Relaxed structures: SrPt2Si

In SrPt2Si, one Sr atom in 9 was replaced by Ca or La. All runs used one cell of 36 atoms, in which the atoms and the lattice relaxed.

SrPt2Si (P3212), relaxed in r2SCAN:
{"group": "P3_212", "cell": {"a": 6.157, "c": 7.406}, "sites": [["Pt", "3a", 0.1305, 0.2609, "1/3"], ["Pt", "3a", 0.2613, 0.1307, 0], ["Si", "3b", 0.5001, 0.0003, "5/6"], ["Sr", "3a", 0.0001, 0.5, 0]]}

SrPt2Si (P3212), relaxed in PBEsol:
{"group": "P3_212", "cell": {"a": 6.168, "c": 7.224}, "sites": [["Pt", "3a", 0.1278, 0.2557, "1/3"], ["Pt", "3a", 0.2558, 0.1279, 0], ["Si", "3b", 0.5001, 0.0002, "5/6"], ["Sr", "3a", 0.0001, 0.5, 0]]}

SrPt2Si (P3212), relaxed in HSE06:
{"group": "P3_212", "cell": {"a": 6.138, "c": 7.432}, "sites": [["Pt", "3a", 0.0715, 0.5358, 0], ["Pt", "3a", 0.2021, 0.4043, "1/3"], ["Si", "3b", 0.3329, 0.1665, 0.5], ["Sr", "3a", 0.3334, 0.1667, 0]]}

SrPt2Si (P3212), relaxed in HISS:
{"group": "P3_212", "cell": {"a": 6.125, "c": 7.407}, "sites": [["Pt", "3a", 0.1312, 0.2624, "1/3"], ["Pt", "3a", 0.2631, 0.1315, 0], ["Si", "3b", 0.5002, 0.0005, "5/6"], ["Sr", "3a", 0.0001, 0.5001, 0]]}

Ca substituting for Sr in SrPt2Si (P3212), 1 in 9, relaxed in r2SCAN:
36
Lattice="3.0748 5.3281 -7.3801 3.0748 -5.3281 -7.3801 -6.1493 0 -7.3799" pbc="T T T"
Pt -1.205 -0.709 -17.211
Pt 1.204 0.709 -17.231
Sr -1.53 2.657 -17.216
Si -1.52 -2.681 -15.966
Pt 0 -1.376 -14.76
Sr 3.086 0 -14.765
Pt 0 1.38 -14.76
Pt -3.052 3.939 -14.795
Pt -3.044 -3.942 -14.715
Si 1.521 -2.681 -13.555
Si -1.525 2.677 -13.545
Pt -1.848 4.669 -12.358
Sr -1.524 -2.644 -12.287
Pt 1.206 -0.709 -12.309
Pt -1.204 0.709 -12.289
Pt 4.948 0.695 -12.286
Sr 1.53 2.657 -12.304
Si -3.073 0.008 -11.053
Si 3.075 -0.012 -11.07
Pt 1.202 0.695 -9.854
Sr -1.55 2.684 -9.853
Pt 1.876 4.629 -9.871
Sr 1.544 -2.676 -9.829
Pt -1.226 -0.659 -9.782
Pt -4.92 0.665 -9.777
Si -1.549 -2.651 -8.595
Si 1.537 2.666 -8.619
Ca -3.075 0 -7.38
Sr 3.063 0 -7.375
Pt -0.031 1.386 -7.425
Pt -0.022 -1.389 -7.346
Si 1.538 -2.662 -6.141
Pt -1.23 0.665 -4.983
Pt 1.199 -0.699 -4.89
Sr 1.531 2.652 -4.931
Si -3.076 0.008 -3.707

Ca substituting for Sr in SrPt2Si (P3212), 1 in 9, relaxed in PBEsol:
36
Lattice="3.0781 5.3344 -7.2162 3.0781 -5.3344 -7.2162 -6.156 0 -7.2161" pbc="T T T"
Pt 1.18 0.693 -16.85
Pt -1.184 -0.694 -16.829
Sr -1.53 2.661 -16.834
Si -1.524 -2.681 -15.613
Pt -3.056 3.97 -14.467
Pt -3.05 -3.971 -14.388
Pt 0 -1.354 -14.432
Sr 3.09 -0.001 -14.437
Pt 0 1.357 -14.432
Si 1.525 -2.681 -13.251
Si -1.528 2.678 -13.243
Pt -1.873 4.685 -12.082
Sr -1.526 -2.649 -12.014
Pt 1.184 -0.694 -12.036
Pt -1.18 0.693 -12.014
Pt 4.978 0.682 -12.011
Sr 1.531 2.661 -12.031
Si -3.076 0.007 -10.808
Si 3.078 -0.012 -10.824
Pt 1.903 4.648 -9.654
Sr 1.546 -2.679 -9.613
Pt -1.205 -0.65 -9.566
Pt -4.948 0.654 -9.56
Pt 1.179 0.682 -9.637
Sr -1.552 2.686 -9.634
Si -1.55 -2.657 -8.406
Si 1.539 2.67 -8.429
Pt -0.028 1.364 -7.26
Pt -0.022 -1.364 -7.181
Ca -3.078 0 -7.216
Sr 3.067 -0.001 -7.211
Si 1.539 -2.665 -6.003
Pt -1.208 0.654 -4.872
Pt 1.175 -0.686 -4.778
Sr 1.532 2.656 -4.82
Si -3.08 0.007 -3.624

Ca substituting for Sr in SrPt2Si (P3212), 1 in 9, relaxed in HSE06:
36
Lattice="3.0646 5.3108 -7.4096 3.0646 -5.3108 -7.4096 -6.129 0 -7.4095" pbc="T T T"
Pt -1.205 -0.708 -17.282
Pt 1.203 0.707 -17.298
Sr -1.526 2.65 -17.286
Si -1.515 -2.672 -16.032
Pt -3.033 -3.926 -14.779
Pt 0 -1.377 -14.819
Sr 3.074 0 -14.823
Pt 0 1.382 -14.819
Pt -3.041 3.922 -14.848
Si 1.515 -2.672 -13.606
Si -1.52 2.668 -13.596
Pt 1.205 -0.708 -12.356
Sr 1.527 2.65 -12.353
Pt -1.84 4.649 -12.4
Sr -1.521 -2.64 -12.338
Pt -1.202 0.707 -12.34
Pt 4.926 0.697 -12.338
Si -0.001 -5.304 -11.126
Si -3.063 0.007 -11.103
Si 3.065 -0.009 -11.114
Sr 1.54 -2.665 -9.868
Pt 1.203 0.697 -9.891
Sr -1.543 2.671 -9.89
Pt 1.867 4.612 -9.905
Pt -1.224 -0.662 -9.829
Pt -4.898 0.668 -9.825
Si -1.544 -2.643 -8.632
Si 1.533 2.657 -8.649
Pt -0.023 -1.389 -7.38
Ca -3.064 -0.001 -7.41
Sr 3.055 0 -7.406
Pt -0.031 1.385 -7.45
Si 1.532 -2.654 -6.171
Pt -1.23 0.668 -4.994
Sr 1.525 2.646 -4.951
Pt 1.198 -0.699 -4.915

La substituting for Sr in SrPt2Si (P3212), 1 in 9, relaxed in r2SCAN:
36
Lattice="3.0812 5.3468 -7.3731 3.0812 -5.3468 -7.3731 -6.1638 0 -7.3737" pbc="T T T"
Pt -1.202 -0.706 -17.202
Pt 1.213 0.709 -17.22
Sr -1.539 2.642 -17.214
Si -1.541 -2.67 -15.96
Sr 3.094 -0.003 -14.755
Pt -3.072 -3.947 -14.706
Pt -0.001 -1.389 -14.747
Pt -0.001 1.385 -14.747
Si 1.539 -2.67 -13.534
Si -1.543 2.669 -13.532
Pt -1.854 4.684 -12.351
Sr -1.539 -2.634 -12.262
Pt 1.2 -0.706 -12.291
Pt -1.215 0.709 -12.274
Pt 4.964 0.686 -12.276
Sr 1.537 2.642 -12.279
Si 3.081 -0.021 -11.06
Si -3.085 0.011 -11.041
Sr -1.544 2.713 -9.858
Pt 1.887 4.647 -9.87
Sr 1.54 -2.683 -9.823
Pt -1.229 -0.663 -9.769
Pt -4.944 0.676 -9.773
Pt 1.198 0.686 -9.844
Si -1.54 -2.678 -8.589
Si 1.542 2.674 -8.638
La -3.082 0.006 -7.374
Sr 3.068 -0.003 -7.364
Pt -0.011 1.4 -7.414
Pt 3.09 3.949 -7.411
Pt -0.009 -1.398 -7.336
Si 1.539 -2.673 -6.109
Pt -1.22 0.676 -4.974
Pt 1.194 -0.7 -4.876
Sr 1.54 2.663 -4.923
Si -3.079 0.011 -3.706

La substituting for Sr in SrPt2Si (P3212), 1 in 9, relaxed in PBEsol:
36
Lattice="3.082 5.3414 -7.2275 3.082 -5.3414 -7.2275 -6.1649 0 -7.2279" pbc="T T T"
Pt -1.183 -0.693 -16.861
Pt 1.186 0.694 -16.881
Sr -1.54 2.641 -16.872
Si -1.541 -2.67 -15.642
Pt -0.001 -1.364 -14.455
Sr 3.093 -0.003 -14.464
Pt -0.001 1.36 -14.455
Pt -3.07 -3.969 -14.412
Si 1.54 -2.67 -13.269
Si -1.543 2.668 -13.264
Pt -1.875 4.693 -12.108
Sr -1.538 -2.633 -12.021
Pt 1.182 -0.693 -12.05
Pt -1.187 0.694 -12.03
Pt 4.984 0.674 -12.032
Sr 1.539 2.641 -12.039
Si 0 -5.331 -10.858
Si -3.083 0.011 -10.826
Si 3.082 -0.021 -10.841
Pt 1.18 0.674 -9.651
Sr -1.545 2.709 -9.662
Pt 1.907 4.655 -9.677
Sr 1.543 -2.68 -9.628
Pt -1.208 -0.648 -9.575
Pt -4.962 0.659 -9.577
Si 1.541 2.673 -8.465
Si -1.54 -2.673 -8.419
Pt -0.013 1.372 -7.271
Pt 3.092 3.972 -7.267
Pt -0.01 -1.37 -7.188
La -3.083 0.006 -7.228
Sr 3.071 -0.003 -7.219
Si 1.541 -2.669 -5.991
Pt -1.203 0.659 -4.878
Pt 1.175 -0.687 -4.778
Sr 1.539 2.661 -4.827

La substituting for Sr in SrPt2Si (P3212), 1 in 9, relaxed in HSE06:
36
Lattice="3.0725 5.3325 -7.3886 3.0725 -5.3325 -7.3886 -6.146 0 -7.3891" pbc="T T T"
Pt 1.214 0.71 -17.255
Sr -1.534 2.634 -17.251
Pt -1.201 -0.707 -17.238
Si -1.533 -2.666 -15.994
Pt -0.001 -1.39 -14.778
Sr 3.084 -0.003 -14.786
Pt -0.001 1.386 -14.778
Pt -3.062 -3.934 -14.737
Si 1.531 -2.666 -13.561
Si -1.537 2.664 -13.559
Pt -1.848 4.67 -12.377
Sr -1.535 -2.625 -12.286
Pt 1.2 -0.707 -12.317
Pt -1.215 0.71 -12.3
Pt 4.946 0.686 -12.302
Sr 1.532 2.634 -12.304
Si -3.076 0.012 -11.061
Si 3.072 -0.021 -11.083
Pt 1.199 0.686 -9.864
Sr -1.538 2.707 -9.88
Pt 1.877 4.633 -9.891
Sr 1.536 -2.677 -9.844
Pt -1.226 -0.662 -9.79
Pt -4.928 0.675 -9.793
Si 1.538 2.667 -8.656
Si -1.536 -2.668 -8.607
Pt -0.011 -1.396 -7.35
La -3.073 0.004 -7.389
Sr 3.061 -0.003 -7.38
Pt -0.012 1.399 -7.43
Pt 3.083 3.936 -7.427
Si 1.535 -2.666 -6.121
Pt -1.219 0.675 -4.985
Pt 1.195 -0.7 -4.887
Sr 1.536 2.656 -4.934
Si -3.07 0.012 -3.717

La substituting for Sr in SrPt2Si (P3212), 1 in 9, relaxed in HISS:
36
Lattice="3.067 5.3213 -7.3619 3.067 -5.3213 -7.3619 -6.1353 0 -7.3625" pbc="T T T"
Pt -1.201 -0.706 -17.177
Pt 1.215 0.71 -17.192
Sr -1.532 2.629 -17.189
Si -1.53 -2.661 -15.938
Pt -3.058 -3.923 -14.686
Pt -0.001 -1.392 -14.724
Sr 3.077 -0.003 -14.732
Pt -0.001 1.387 -14.724
Si 1.528 -2.661 -13.51
Si -1.536 2.659 -13.509
Pt 1.199 -0.706 -12.272
Pt -1.217 0.71 -12.256
Pt 4.934 0.686 -12.258
Sr 1.53 2.629 -12.259
Pt -1.846 4.656 -12.327
Sr -1.534 -2.62 -12.243
Si -3.071 0.012 -11.021
Si 3.067 -0.021 -11.043
Pt 1.871 4.622 -9.853
Sr 1.533 -2.671 -9.808
Pt -1.223 -0.665 -9.76
Pt -4.919 0.677 -9.763
Pt 1.2 0.686 -9.828
Sr -1.535 2.701 -9.844
Si -1.533 -2.662 -8.577
Si 1.535 2.661 -8.624
La -3.068 0.004 -7.362
Sr 3.057 -0.003 -7.354
Pt -0.01 1.399 -7.4
Pt 3.076 3.925 -7.399
Pt -0.009 -1.396 -7.325
Si 1.532 -2.66 -6.1
Pt -1.217 0.677 -4.962
Pt 1.196 -0.7 -4.871
Sr 1.534 2.65 -4.916
Si -3.065 0.012 -3.703
